Relaxed surfaces of SnZrO4 (P2/c)

Miller indices refer to the conventional cell with roughly a = 4.8 Å, b = 5.8 Å, c = 5.3 Å, beta = 90.5°. A slab's termination, or an adsorbate's site, needn't be the most stable one. Unless it was free, the lattice is the bulk crystal's, which may come from another functional.

A (111) slab (32 O, 8 Sn and 8 Zr atoms), relaxed in r2SCAN:
48
Lattice="7.2668 0 0 3.3758 6.7261 0 0 0 26.5058" pbc="T T F"
O 3.524 6.108 7.559
O 5.768 3.903 7.923
O 8.005 5.859 7.858
O 2.436 3.474 8.425
Zr 6.001 0.392 8.518
Sn 7.653 4.035 8.506
O 7.635 1.93 8.644
Zr 4.177 4.707 8.754
Sn 2.303 1.525 9.119
O 4.333 1.601 9.36
O 5.496 6.311 9.603
O 9.928 6.009 10.05
O 7.44 4.286 10.504
O 4.627 4.081 10.813
O 2.293 2.111 11.063
Sn 4.35 2.185 11.439
Zr 5.984 5.569 11.496
O 6.362 1.707 11.56
O 4.249 0.113 11.836
Zr 7.927 2.981 12.028
Sn 9.644 6.37 12.01
O 4.408 6.474 12.477
O 9.381 4.471 12.639
O 6.544 4.255 13.047
O 4.099 2.471 13.459
O 1.262 2.255 13.866
O 6.234 0.252 14.029
Sn 0.999 0.356 14.496
Zr 2.715 3.745 14.478
O 6.393 6.613 14.67
O 4.281 5.019 14.946
Zr 4.658 1.157 15.01
Sn 6.292 4.541 15.067
O 8.349 4.615 15.443
O 6.016 2.645 15.693
O 3.203 2.44 16.002
O 0.714 0.717 16.456
O 5.146 0.415 16.903
O 6.31 5.125 17.146
Sn 8.339 5.201 17.387
Zr 6.466 2.019 17.752
O 3.008 4.796 17.862
Sn 2.99 2.691 18
Zr 4.641 6.334 17.988
O 8.207 3.252 18.081
O 2.638 0.867 18.648
O 4.874 2.823 18.583
O 7.118 0.619 18.947

A (010) slab (16 O, 4 Sn and 4 Zr atoms), relaxed in r2SCAN:
24
Lattice="4.8753 0 0 -0.1564 5.2429 0 0 0 25.2572" pbc="T T F"
O 3.629 2.772 7.527
O 1.012 5.092 7.527
Sn -0.039 1.311 8.092
Zr 2.32 3.932 8.633
O 3.539 0.357 9.217
O 1.258 2.265 9.217
O 3.463 3.033 10.361
O 1.178 4.832 10.361
Zr 2.399 1.311 10.85
Sn -0.117 3.932 11.627
O 3.761 0.362 12.052
O 1.036 2.259 12.052
O 3.683 2.983 13.205
O 0.958 4.881 13.205
Sn -0.039 1.311 13.63
Zr 2.32 3.932 14.408
O 3.541 0.411 14.896
O 1.256 2.21 14.896
O 3.46 2.978 16.04
O 1.18 4.886 16.04
Zr 2.399 1.311 16.624
Sn -0.117 3.932 17.165
O 3.707 0.151 17.731
O 1.09 2.471 17.731

A (110) slab (24 O, 6 Sn and 6 Zr atoms), relaxed in r2SCAN:
36
Lattice="5.2452 0 0 0.1454 7.5243 0 0 0 24.9149" pbc="T T F"
O 0.142 0.372 7.548
O 2.35 3.896 7.597
O 2.919 1.103 8.242
Zr 3.876 2.913 8.249
O 4.864 4.909 8.183
Sn 4.095 6.783 8.298
O 2.305 6.307 9.077
O 0.456 2.562 9.24
Sn 1.227 0.69 9.287
Zr 1.362 4.457 9.266
O 3.102 3.446 10.042
O 4.975 7.203 10.082
O 2.129 0.799 11.152
O 0.413 4.588 11.196
Sn 3.958 3.652 11.888
Zr 3.987 7.356 11.893
O 4.752 1.794 12.001
O 3.026 5.543 12.006
O 2.219 3.194 12.909
O 0.493 6.943 12.914
Zr 1.258 1.38 13.022
Sn 1.287 5.084 13.026
O 4.832 4.148 13.719
O 2.971 0.413 13.763
O 0.27 1.533 14.833
O 2.143 5.29 14.873
Sn 3.873 0.522 15.628
Zr 3.883 4.279 15.649
O 4.789 6.174 15.675
O 2.941 2.429 15.838
Sn 1.15 1.953 16.616
O 2.18 0.109 16.673
O 0.382 3.827 16.732
Zr 1.369 5.824 16.666
O 2.896 4.84 17.318
O 4.957 0.84 17.367

A (11-1) slab (32 O, 8 Sn and 8 Zr atoms), relaxed in r2SCAN:
48
Lattice="7.0538 0 0 -3.2615 6.7822 0 0 0 26.6532" pbc="T T F"
O 2.063 4.869 7.762
O 4.442 2.843 7.946
O -0.948 5.428 7.885
O 0.565 2.304 8.461
Zr 2.617 3.145 8.626
Sn 0.85 6.188 8.614
O 2.756 0.927 8.821
Sn -1.033 3.594 8.881
Zr 0.861 0.097 8.987
O 5.778 0.307 9.406
O 4.442 4.957 9.744
O 0.388 4.77 10.03
O 2.684 3.081 10.67
O 5.58 2.809 10.809
O 0.866 0.709 10.958
Zr 5.842 0.894 11.491
O 3.848 0.338 11.614
Sn 4.203 4.226 11.616
Zr 0.717 4.924 12.03
O 2.687 5.552 11.957
Sn 2.343 1.62 12.058
O -1.305 5.102 12.563
O 0.868 2.999 12.749
O 3.727 2.841 13.078
O 6.058 1.043 13.575
O 1.862 0.885 13.904
O 0.774 5.564 14.09
Sn 0.388 2.264 14.595
Zr -1.247 5.743 14.624
O 3.836 5.114 14.696
O -1.117 3.546 15.039
Sn 2.32 6.44 15.038
Zr 3.943 2.99 15.162
O 1.865 3.175 15.695
O 4.205 1.075 15.844
O 0.047 0.803 15.984
O -0.919 5.896 16.624
O 2.081 5.709 16.909
O 4.007 3.577 17.248
Zr 1.87 3.787 17.666
Sn 3.763 0.29 17.773
O -0.025 2.957 17.832
Zr 0.114 0.739 18.027
Sn -1.381 4.478 18.04
O 2.166 1.58 18.192
O 5.343 1.041 18.707
O 0.417 5.238 18.768
O -2.594 5.797 18.891
